Relaxed surfaces of Bi8Ge3O18 (Cc)

Miller indices refer to the conventional cell with roughly a = 58.4 Å, b = 5.5 Å, c = 5.5 Å, beta = 90.3°. A slab's termination, or an adsorbate's site, needn't be the most stable one. Unless it was free, the lattice is the bulk crystal's, which may come from another functional.

A (100) slab (32 Bi, 12 Ge and 72 O atoms), relaxed in r2SCAN with the first 80 atoms held:
116
Lattice="7.7477 0 0 0.1121 7.7469 0 0 0 43.4453" pbc="T T F"
O 6.897 2.172 12.358
O 3.679 2.818 12.358
O 3.08 6.046 12.358
O 7.609 6.692 12.358
O 4.068 0.44 13.858
O 1.522 1.749 13.858
Ge 3.293 2.054 13.861
Ge 7.668 2.548 13.861
O 0.25 4.314 13.858
O 5.452 5.622 13.858
Ge 7.223 5.927 13.861
Ge 3.85 6.421 13.861
O 6.903 2.177 15.369
O 3.674 2.813 15.369
O 3.085 6.051 15.369
O 7.604 6.686 15.369
Bi 1.634 0.059 16.506
Bi 5.756 0.304 16.506
Bi 5.564 3.932 16.506
Bi 1.939 4.177 16.506
O 3.526 0.23 17.819
O 7.523 0.351 17.755
O 5.491 2.166 17.755
O 1.74 2.288 17.819
O 7.456 4.104 17.819
O 3.705 4.224 17.755
O 1.674 6.04 17.755
O 5.67 6.162 17.819
Bi 3.599 1.996 19.066
Bi 7.72 2.241 19.066
Bi 7.529 5.87 19.066
Bi 3.903 6.114 19.066
O 4.935 0.24 20.207
O 1.71 0.879 20.207
O 1.117 4.113 20.207
O 5.64 4.753 20.207
Ge 1.325 0.116 21.711
Ge 5.704 0.613 21.711
O 6.033 2.379 21.713
O 3.485 3.686 21.713
Ge 5.255 3.989 21.711
Ge 1.886 4.487 21.711
O 2.215 6.253 21.713
O 7.415 7.56 21.713
O 4.934 0.24 23.216
O 1.71 0.88 23.216
O 1.116 4.113 23.216
O 5.64 4.754 23.216
Bi 3.598 1.995 24.355
Bi 7.722 2.241 24.355
Bi 7.528 5.868 24.355
Bi 3.904 6.115 24.355
O 3.527 0.228 25.603
O 1.742 2.287 25.603
O 7.457 4.102 25.603
O 5.672 6.16 25.603
O 7.521 0.357 25.673
O 5.485 2.169 25.673
O 3.703 4.23 25.673
O 1.667 6.042 25.673
Bi 1.63 0.064 26.918
Bi 5.751 0.308 26.918
Bi 5.56 3.937 26.918
Bi 1.934 4.181 26.918
O 6.868 2.173 28.078
O 3.679 2.847 28.078
O 3.051 6.046 28.078
O 7.609 6.721 28.078
O 4.087 0.447 29.528
O 1.515 1.731 29.528
O 0.269 4.321 29.528
O 5.445 5.604 29.528
Ge 3.288 2.051 29.561
Ge 7.671 2.552 29.561
Ge 7.218 5.924 29.561
Ge 3.853 6.426 29.561
O 6.964 2.235 31.108
O 3.615 2.753 31.108
O 3.146 6.109 31.108
O 7.545 6.626 31.108
O 1.589 3.414 7.571
O 2.175 0.37 7.736
Bi 3.122 2.167 8.363
Bi 7.708 2.431 8.535
Bi 7.602 6.217 8.593
Bi 3.417 6.404 8.61
O 5.613 6.648 9.237
O 7.161 4.294 9.513
O 7.568 0.255 9.871
O 5.541 2.142 9.969
O 1.597 2.292 9.978
O 3.722 4.342 10.035
O 1.614 6.044 9.95
O 3.44 0.183 10.089
Bi 5.568 0.278 11
Bi 5.585 3.851 11.161
Bi 1.5 0.177 11.286
Bi 2.063 4.248 11.321
Bi 1.576 0.05 32.051
Bi 1.845 4.089 32.214
Bi 5.581 0.197 32.266
Bi 5.767 4.019 32.364
O 7.44 0.307 33.381
O 1.794 6.107 33.402
O 5.447 6.076 33.395
O 3.537 0.31 33.515
O 1.733 2.215 33.511
O 7.61 4.15 33.509
O 5.491 2.172 33.641
O 3.627 4.099 33.587
Bi 3.578 2.13 34.651
Bi 3.596 6.055 34.726
Bi 0.086 1.802 34.828
Bi 0.309 5.935 35.088
O 1.215 0.151 35.583
O 1.918 4.847 35.741

A (100) slab (16 Bi, 6 Ge and 36 O atoms), relaxed in r2SCAN with the first 42 atoms held:
58
Lattice="5.4387 0 0 0 5.518 0 0 0 43.3583" pbc="T T F"
O 2.325 0.035 12.65
O 5.024 2.747 12.598
O 2.304 2.771 12.598
O 5.044 5.483 12.65
Bi 1.012 1.189 13.908
Bi 3.731 4.329 13.908
O 3.295 0.919 15.055
O 0.575 4.599 15.055
Ge 3.568 1.731 16.557
O 5.261 2.311 16.555
O 2.542 3.206 16.555
Ge 0.849 3.787 16.557
O 3.295 0.927 18.066
O 0.576 4.591 18.066
Bi 1.105 1.205 19.202
Bi 3.825 4.313 19.202
O 5.031 0.086 20.451
O 2.311 2.673 20.515
O 5.03 2.845 20.515
O 2.312 5.432 20.451
Bi 3.824 1.554 21.763
Bi 1.104 3.964 21.763
O 0.574 1.835 22.904
O 3.293 3.683 22.904
O 2.54 0.449 24.409
Ge 0.848 1.025 24.408
Ge 3.567 4.493 24.408
O 5.26 5.069 24.409
O 0.573 1.836 25.912
O 3.293 3.682 25.912
Bi 3.824 1.555 27.052
Bi 1.105 3.963 27.052
O 2.313 2.672 28.299
O 5.033 2.846 28.299
O 5.025 0.089 28.369
O 2.306 5.429 28.369
Bi 1.099 1.206 29.614
Bi 3.818 4.312 29.614
O 3.274 0.899 30.775
O 0.554 4.619 30.775
O 5.27 2.294 32.225
O 2.55 3.224 32.225
O 4.111 2.007 7.931
O 1.392 3.511 7.931
Bi 0.705 1.554 8.227
Bi 3.424 3.964 8.227
O 0.618 1.763 10.256
O 3.337 3.755 10.256
Bi 3.782 1.564 11.339
Bi 1.062 3.954 11.339
Ge 3.569 1.774 32.272
Ge 0.85 3.744 32.272
O 3.369 1.494 33.987
O 0.65 4.024 33.987
Bi 0.609 1.862 35.093
Bi 3.329 3.656 35.093
O 1.993 2.736 36.297
O 4.712 2.782 36.297

A (11 1 0) slab (48 Bi, 18 Ge and 108 O atoms), relaxed in r2SCAN with the first 62 atoms held:
174
Lattice="5.4387 0 0 -1.063 41.9666 0 0 0 27.4039" pbc="T T F"
O 3.293 1.11 11.612
O 3.295 12.513 11.649
O 2.211 31.637 11.57
O -0.486 28.163 12.442
O 1.738 20.873 12.542
O -0.49 39.663 12.512
O 0.576 9.099 12.552
Bi 2.861 23.329 12.891
O 3.99 25.238 12.862
O 2.311 6.019 12.998
O 1.27 25.349 12.968
Bi 2.805 27.151 12.994
O 1.243 36.574 12.96
Bi 3.824 4.349 13.127
O 5.03 6.144 13.117
O -0.395 17.475 13.062
O 2.325 17.526 13.111
Bi 2.755 34.906 13.088
O 3.962 36.702 13.082
Bi 2.761 38.673 13.142
Bi 3.825 8.112 13.181
Bi 3.731 15.771 13.175
Bi 3.493 19.554 13.204
Ge 2.504 31.218 13.221
Ge 3.567 0.657 13.259
Ge 3.568 12.063 13.297
O 4.457 21.88 13.503
O 4.207 31.644 13.582
O 5.26 1.073 13.658
O -0.177 12.484 13.696
O 3.295 10.439 13.832
O 2.234 29.625 13.838
O 2.23 40.998 13.787
O 0.574 3.764 14.147
O -0.509 34.327 14.139
O 0.575 15.174 14.191
O 1.487 32.317 14.225
O 2.54 1.722 14.278
O 2.542 13.131 14.314
Ge -0.216 32.697 14.633
Ge 0.848 2.14 14.675
Ge 0.849 13.549 14.717
Bi 1.104 6.092 14.792
Bi 1.105 9.855 14.846
Bi 1.012 17.491 14.818
Bi 0.036 36.65 14.754
O 1.25 38.619 14.816
Bi 0.042 40.414 14.805
O 2.312 8.059 14.857
O -0.415 19.523 14.946
Bi 0.773 21.278 14.851
Bi 0.142 25.408 14.877
O 3.947 27.196 14.852
O 1.228 27.262 14.915
Bi 0.086 29.12 14.875
O 3.97 38.744 14.936
O 5.031 8.184 14.977
O 2.304 19.539 14.962
O 3.293 5.101 15.423
O 2.211 35.627 15.381
O 3.295 16.504 15.46
O -0.486 32.153 16.253
O 4.329 19.612 7.146
Bi 0.089 21.411 7.19
O 1.479 19.673 7.306
Bi 0.376 17.869 7.467
O 2.085 26.403 7.975
O 2.55 40.07 8.142
O 3.668 9.534 8.215
O 3.842 21.968 8.359
O 2.1 17.493 8.708
Bi 3.053 19.492 8.859
O 1.135 21.797 9.083
O 2.27 2.179 9.212
O 2.143 13.642 9.217
Bi 2.588 23.487 9.206
O 4.904 2.082 9.272
Bi 3.647 3.858 9.263
O 4.815 13.432 9.326
Bi 3.548 15.251 9.285
O 4.867 18.145 9.321
O 1.325 32.722 9.259
O 3.926 32.735 9.299
Bi 2.625 34.561 9.254
Ge 3.496 8.344 9.42
Ge 2.387 27.145 9.442
Ge 2.451 38.917 9.378
Bi 3.689 0.253 9.51
Bi 3.629 11.599 9.547
O 2.888 6.735 9.602
Bi 2.729 31.004 9.568
O 1.888 37.276 9.592
O 4.013 27.855 9.728
O 4.129 38.834 10.111
O 5.154 8.234 10.189
O 1.336 28.473 10.183
O 0.227 11.1 10.377
O -0.763 41.701 10.353
O -0.687 30.449 10.523
O 2.495 9.34 10.639
O 1.459 39.868 10.626
O 2.28 25.867 10.682
Ge -0.323 28.759 10.784
Ge -0.29 40.095 10.85
Bi 0.948 2.203 10.863
Ge 0.744 9.504 10.881
Bi 0.866 13.55 10.879
Bi -0.043 32.856 10.911
O 1.236 34.793 10.869
O 3.985 34.866 10.918
O 2.326 4.169 10.972
O 5.055 4.215 10.964
O -0.329 15.572 10.964
O 3.765 23.059 10.97
Bi 1.138 5.967 11.094
O 2.392 15.64 11.086
Bi 0.925 17.293 11.102
Bi 0.128 21.505 11.129
Bi 0.079 36.637 11.081
O 1.079 23.37 11.2
Bi 0.128 25.363 11.218
O 0.59 1.764 16.34
O 0.571 13.146 16.372
O 1.552 24.675 16.497
O 2.421 29.916 16.563
Bi 3.099 27.847 16.803
Bi 2.93 38.486 16.849
O 1.01 40.704 16.848
Bi 3.9 8.179 16.906
O -0.434 28.646 16.921
O 2.093 33.146 16.929
O 2.322 10.019 16.977
O 5.036 10.031 16.988
O 0.131 21.115 17.027
Ge 2.409 34.87 16.986
Bi 3.658 0.471 17.086
Ge 3.508 4.67 17.095
Bi 3.681 11.964 17.119
Ge 3.446 16.108 17.145
O -0.545 37.67 17.105
O 5.253 4.971 17.238
Bi 4.078 19.453 17.202
Bi 3.511 23.38 17.194
O 3.708 40.428 17.218
O 4.317 25.438 17.258
O -0.271 16.465 17.405
Bi 3.347 31.581 17.485
O 4.088 35.031 17.48
O 3.065 3.069 17.587
O 3.018 14.5 17.646
O 2.479 5.957 17.787
O 2.387 17.376 17.843
O 2.933 21.05 17.974
O 1.319 35.791 18.001
O 0.245 7.534 18.236
Ge -0.382 36.323 18.327
Bi 1.027 2.475 18.437
Bi 0.701 25.12 18.4
Ge 0.791 5.878 18.515
Bi 0.99 13.895 18.498
O 5.098 0.603 18.678
O 2.272 0.694 18.716
Bi 0.946 10.294 18.692
O 2.212 12.105 18.722
Ge 0.785 17.211 18.72
O -0.375 23.316 18.709
Bi -0.117 40.854 18.669
O 5.013 11.98 18.762
O 0.179 18.85 18.797
O 2.189 23.444 18.819
Bi 1.064 21.539 18.942
O 0.836 4.791 19.794
O -0.825 36.887 19.818
O 0.968 15.976 19.857
